Relaxed surfaces of Ag2CdSiTe4 (I-42m)

Miller indices refer to the conventional cell with roughly a = 6.3 Å, c = 12.6 Å. A slab's termination, or an adsorbate's site, needn't be the most stable one. Unless it was free, the lattice is the bulk crystal's, which may come from another functional.

A (001) slab (4 Ag, 2 Cd, 2 Si and 8 Te atoms), relaxed in r2SCAN+rVV10:
16
Lattice="6.2688 0 0 0 6.2688 0 0 0 27.0125" pbc="T T F"
Ag 0 3.134 8.559
Te 1.642 1.131 8.779
Te 4.627 5.138 8.779
Cd 3.134 3.134 10.286
Si 0 0 10.372
Te 4.939 1.539 11.895
Te 1.33 4.73 11.895
Ag 3.134 0 13.223
Ag 0 3.134 13.789
Te 1.805 1.596 15.117
Te 4.464 4.673 15.117
Si 3.134 3.134 16.64
Cd 0 0 16.727
Te 4.776 2.004 18.233
Te 1.493 4.265 18.233
Ag 3.134 0 18.454

A (101) slab (12 Ag, 6 Cd, 6 Si and 24 Te atoms), relaxed in r2SCAN+rVV10 with the first 22 atoms held:
48
Lattice="7.7083 0 0 -2.6101 11.4543 0 0 0 31.241" pbc="T T F"
Te 1.253 4.435 11.967
Te 3.802 10.162 11.967
Cd 5.159 1.135 12.814
Cd 0 6.862 12.814
Te 2.517 0.442 13.661
Te 5.067 6.169 13.661
Ag 1.305 2.85 14.217
Ag 3.854 8.577 14.217
Te 6.412 2.446 15.024
Te 1.253 8.173 15.024
Si 5.159 4.565 15.62
Si 0 10.293 15.62
Te 2.745 4.078 16.217
Te 5.294 9.805 16.217
Ag 6.464 0.554 17.024
Ag 1.305 6.281 17.024
Te 6.412 5.57 17.58
Te 1.253 11.297 17.58
Cd 2.61 2.269 18.427
Cd 5.159 7.996 18.427
Te -0.032 1.576 19.274
Te 2.517 7.303 19.274
Te -0.141 4.987 7.912
Te 2.259 10.319 7.916
Cd 6.967 0.048 9.174
Ag 4.238 1.14 9.202
Te 1.465 1.615 9.167
Te 3.532 6.922 9.162
Ag -1.486 6.883 9.299
Si 0.045 3.64 9.898
Si 2.424 8.937 10.067
Te 5.37 3.013 10.709
Te -0.023 8.715 10.707
Ag -1.307 11.153 11.232
Ag 3.83 5.302 11.325
Ag 6.749 4.12 19.943
Ag 1.395 9.781 19.947
Te 4.013 3.598 20.476
Te -1.328 9.355 20.573
Si 2.592 5.575 21.189
Si 0.053 0.065 21.32
Ag -1.476 6.995 21.918
Te 2.64 11.361 21.885
Te 0.363 5.028 22.134
Ag 2.969 1.836 22.15
Cd 3.153 8.745 22.201
Te 3.873 6.38 23.238
Te 1.016 0.705 23.471

A (112) slab (6 Ag, 3 Cd, 3 Si and 12 Te atoms), relaxed in r2SCAN+rVV10 with the first 12 atoms held:
24
Lattice="7.7083 0 0 0 8.8655 0 0 0 25.0659" pbc="T T F"
Te 2.745 0 10.502
Te 6.412 2.018 10.613
Te 6.412 6.847 10.613
Te 2.517 4.433 10.826
Cd 2.61 0 13.358
Ag 6.464 2.216 13.358
Si 2.61 4.433 13.358
Ag 6.464 6.649 13.358
Te 0.196 4.433 14.129
Te 3.863 2.415 14.239
Te 3.863 6.451 14.239
Te 7.677 0 14.453
Te 5.11 0 7.148
Si 5.119 0 9.477
Ag 1.291 2.167 10.119
Ag 1.291 6.699 10.119
Cd 5.218 4.433 10.298
Ag 3.386 1.577 16.801
Ag 3.386 7.288 16.801
Cd 0.64 4.433 16.88
Si 7.544 0 16.984
Te 5.249 0 17.999
Te 1.03 1.965 18.137
Te 1.03 6.901 18.137

A (110) slab (6 Ag, 3 Cd, 3 Si and 12 Te atoms), relaxed in r2SCAN+rVV10:
24
Lattice="7.7083 0 0 -2.6101 7.2529 0 0 0 27.6982" pbc="T T F"
Te 1.662 4.761 7.257
Ag -0.805 4.24 7.89
Te 2.604 1.091 8.982
Si 2.399 3.635 9.303
Te 4.88 4.336 9.55
Cd -2.237 7.068 10.033
Te 1.272 4.45 11.443
Ag 0.764 7.205 11.361
Ag 6.441 3.466 11.678
Te 6.193 0.744 11.865
Te 2.269 0.648 13.849
Cd 2.5 3.523 13.849
Te 5.136 4.636 13.849
Si 4.914 7.163 13.849
Te 6.193 0.744 15.833
Ag 6.441 3.466 16.02
Te 1.272 4.45 16.255
Ag 0.764 7.205 16.337
Cd -2.237 7.068 17.665
Te 4.88 4.336 18.148
Si 2.399 3.635 18.396
Te 2.604 1.091 18.716
Ag -0.805 4.24 19.808
Te 1.662 4.761 20.442

A (110) slab (10 Ag, 5 Cd, 5 Si and 20 Te atoms), relaxed in r2SCAN+rVV10:
40
Lattice="7.7083 0 0 -2.6101 7.2529 0 0 0 36.5637" pbc="T T F"
Te 1.702 4.864 7.267
Ag -0.765 4.345 7.919
Te 2.575 1.149 8.906
Si 2.438 3.689 9.285
Te 4.921 4.366 9.588
Cd -2.209 7.114 10.085
Ag 0.779 7.217 11.233
Te 1.295 4.486 11.429
Ag -1.222 3.455 11.707
Te 6.214 0.746 11.947
Te 2.33 0.697 13.722
Cd 2.524 3.567 13.842
Te 5.169 4.655 13.869
Si 4.999 7.184 13.905
Te 6.391 0.808 15.929
Ag 1.137 7.225 15.979
Ag 6.391 3.554 16.072
Te 1.27 4.456 16.256
Te 2.613 1.02 18.282
Si 2.506 3.563 18.282
Te 4.927 4.304 18.282
Cd 5.081 7.149 18.282
Te 1.27 4.456 20.308
Ag 6.391 3.554 20.492
Te 6.391 0.808 20.635
Ag 1.137 7.225 20.585
Cd 2.524 3.567 22.722
Te 5.169 4.655 22.695
Si 4.999 7.184 22.659
Te 2.33 0.697 22.841
Te 6.214 0.746 24.617
Ag -1.222 3.455 24.857
Te 1.295 4.486 25.135
Ag 0.779 7.217 25.331
Cd -2.209 7.114 26.479
Te 4.921 4.366 26.975
Si 2.438 3.689 27.279
Te 2.575 1.149 27.658
Ag -0.765 4.345 28.645
Te 1.702 4.864 29.297

A (211) slab (8 Ag, 4 Cd, 4 Si and 16 Te atoms), relaxed in r2SCAN+rVV10 with the first 12 atoms held:
32
Lattice="7.7083 0 0 0.061 11.7478 0 0 0 26.1799" pbc="T T F"
Te 3.906 1.781 10.938
Ag 1.305 2.522 11.454
Te 2.475 9.362 11.848
Si 0.061 10.075 12.138
Te 1.357 4.99 12.673
Ag 6.464 5.881 12.822
Te 0.093 0.672 13.094
Cd 5.159 1.686 13.506
Te 6.516 8.498 13.675
Ag 3.915 9.239 14.191
Te 5.024 4.331 14.584
Si 2.61 5.044 14.875
Te 3.516 4.11 7.524
Te 2.304 6.753 7.997
Ag 0.982 4.596 8.784
Te 7.2 2.446 9.02
Ag 7.589 7.184 9.359
Si 5.052 3.575 9.55
Te 6.902 9.895 9.788
Te 5.358 5.921 10.415
Ag 4.473 10.812 10.596
Cd 2.653 6.735 10.874
Te 4.13 11.694 15.422
Ag 1.243 0.819 15.626
Cd 0.666 8.855 15.758
Te 2.947 7.273 16.013
Te 1.16 3.628 16.44
Ag 6.005 3.128 16.809
Cd 3.188 2.004 17.379
Te 0.294 10.888 17.564
Si 5.394 11.018 17.776
Te 5.355 1.665 18.971

A (101) slab (16 Ag, 8 Cd, 8 Si and 32 Te atoms), relaxed in r2SCAN+rVV10:
64
Lattice="6.2688 0 0 0 14.0845 0 0 0 36.8547" pbc="T T F"
Te 5.288 4.751 7.735
Te 2.002 11.907 8.069
Ag 3.238 3.847 9.04
Te 1.49 7.435 8.972
Cd 0.081 13.455 9.145
Te 4.112 0.876 9.443
Ag 0.566 9.923 9.387
Si 6.218 5.649 9.832
Si 3.183 12.684 10.176
Te 1.315 3.682 10.817
Te 4.593 10.658 10.777
Ag 2.817 8.48 11.083
Ag 6.173 1.336 11.289
Te 4.758 6.522 11.768
Te 1.587 13.351 12.071
Cd 3.171 4.412 12.838
Cd 6.226 11.172 13.061
Te 4.852 2.2 13.615
Te 1.743 9.082 13.621
Ag 6.201 6.988 14.032
Ag 3.104 0.193 14.232
Te 1.412 4.912 15.075
Te 4.436 11.973 15.08
Si 6.255 2.889 15.615
Si 3.1 9.874 15.617
Te 4.61 7.911 16.142
Te 1.367 0.86 16.25
Ag 6.238 12.69 17.043
Ag 3.14 5.788 17.056
Te 4.799 3.626 17.555
Te 1.664 10.594 17.578
Cd 3.099 1.51 18.425
Cd 6.233 8.456 18.429
Te 1.665 6.34 19.3
Te 4.799 13.457 19.277
Ag 0.006 4.178 19.799
Ag 3.104 11.36 19.811
Te 4.501 9.106 20.605
Te 1.476 2.055 20.713
Si 6.235 0.092 21.238
Si 3.12 7.077 21.24
Te 4.547 5.054 21.78
Te 1.301 12.078 21.774
Ag 6.238 9.773 22.623
Ag 3.066 2.978 22.823
Te 4.877 0.884 23.233
Te 1.717 7.766 23.239
Cd 3.092 12.878 23.794
Cd 0.037 5.554 24.017
Te 4.721 10.7 24.784
Te 1.623 3.444 25.087
Ag 3.039 8.63 25.566
Ag 5.952 1.486 25.771
Te 4.45 6.284 26.037
Te 1.459 13.393 26.078
Si 0.048 11.367 26.679
Si 3.084 4.317 27.023
Te 0.978 9.09 27.411
Ag 3.701 0.043 27.468
Cd 3.215 10.596 27.709
Ag 0.103 6.119 27.814
Te 4.625 2.531 27.883
Te 5.136 12.144 28.785
Te 2.154 5.215 29.119

A (323) slab (14 Ag, 7 Cd, 7 Si and 28 Te atoms), relaxed in r2SCAN+rVV10 with the first 22 atoms held:
56
Lattice="11.748 0 0 -5.0977 13.1296 0 0 0 25.4648" pbc="T T F"
Te 4.957 7.204 10.811
Cd 1.633 11.181 10.815
Te 0.633 8.506 10.963
Ag -2.569 12.579 11.217
Te -3.296 9.924 11.255
Si 10.075 0.847 11.618
Te 4.277 11.552 11.838
Ag 5.874 2.245 12.02
Cd 1.673 3.643 12.422
Te -0.101 12.795 12.418
Te 0.673 0.968 12.57
Ag 9.219 5.04 12.823
Te 8.492 2.385 12.862
Si 5.018 6.438 13.225
Te 4.317 4.013 13.445
Ag 0.816 7.836 13.627
Te -0.061 5.256 14.024
Cd -3.385 9.233 14.028
Te 7.363 6.558 14.176
Ag 4.161 10.631 14.43
Te 3.434 7.976 14.468
Si -0.04 12.029 14.832
Te -1.459 9.331 7.635
Te 5.135 10.426 7.587
Te 2.29 10.854 7.914
Si 3.285 2.783 8.005
Cd 6.592 12.601 8.433
Te 2.597 0.299 8.506
Ag -0.354 11.727 8.484
Ag 7.117 0.294 8.739
Te 9.752 1.427 9.167
Te 5.671 2.597 9.234
Ag -0.899 3.899 9.385
Te 1.765 4.131 9.64
Si -1.685 8.489 9.913
Cd 6.644 5.114 9.97
Te 9.318 5.999 10.141
Ag 2.392 6.668 10.138
Ag 5.923 9.968 10.164
Te -0.76 9.551 15.133
Ag 1.055 0.432 15.288
Cd 8.228 1.666 15.652
Te 6.628 10.759 15.722
Te 2.243 12.064 15.905
Ag 4.287 3.158 16.113
Te 3.615 0.413 16.218
Si -0.108 4.186 16.336
Te 10.911 1.819 16.716
Cd 3.657 6.344 16.719
Ag 7.594 5.878 16.964
Ag -2.167 7.958 16.954
Si 7.228 8.674 16.976
Te 6.724 3.328 17.334
Te 2.106 4.26 17.614
Te -1.537 5.529 17.94
Te 5.616 7.486 18.427

A (323) slab (14 Ag, 7 Cd, 7 Si and 28 Te atoms), relaxed in r2SCAN+rVV10 with the first 22 atoms held:
56
Lattice="11.748 0 0 -5.0977 13.1296 0 0 0 25.4648" pbc="T T F"
Te 4.957 7.204 10.811
Cd 1.633 11.181 10.815
Te 0.633 8.506 10.963
Ag -2.569 12.579 11.217
Te -3.296 9.924 11.255
Si 10.075 0.847 11.618
Te 4.277 11.552 11.838
Ag 5.874 2.245 12.02
Cd 1.673 3.643 12.422
Te -0.101 12.795 12.418
Te 0.673 0.968 12.57
Ag 9.219 5.04 12.823
Te 8.492 2.385 12.862
Si 5.018 6.438 13.225
Te 4.317 4.013 13.445
Ag 0.816 7.836 13.627
Te -0.061 5.256 14.024
Cd -3.385 9.233 14.028
Te 7.363 6.558 14.176
Ag 4.161 10.631 14.43
Te 3.434 7.976 14.468
Si -0.04 12.029 14.832
Te -1.462 9.342 7.63
Te 5.14 10.421 7.588
Te 2.295 10.846 7.912
Si 3.301 2.77 8.037
Cd 6.589 12.598 8.439
Te 2.6 0.299 8.515
Ag -0.345 11.732 8.472
Ag 7.128 0.29 8.732
Te 9.759 1.43 9.164
Te 5.692 2.601 9.234
Ag -0.884 3.899 9.373
Te 1.779 4.136 9.634
Si -1.683 8.493 9.909
Cd 6.658 5.125 9.987
Te 9.334 5.998 10.132
Ag 2.393 6.679 10.128
Ag 5.923 9.969 10.17
Te -0.755 9.555 15.121
Ag 1.028 0.401 15.297
Cd 8.224 1.684 15.666
Te 6.614 10.761 15.704
Te 2.245 12.075 15.897
Ag 4.254 3.136 16.107
Te 3.596 0.398 16.203
Si -0.11 4.227 16.355
Te 10.917 1.849 16.71
Cd 3.637 6.433 16.783
Ag 7.538 5.929 16.945
Ag -2.165 8.016 16.992
Si 7.267 8.789 17.119
Te 6.702 3.35 17.307
Te 2.119 4.296 17.607
Te -1.576 5.558 17.928
Te 5.627 7.521 18.474
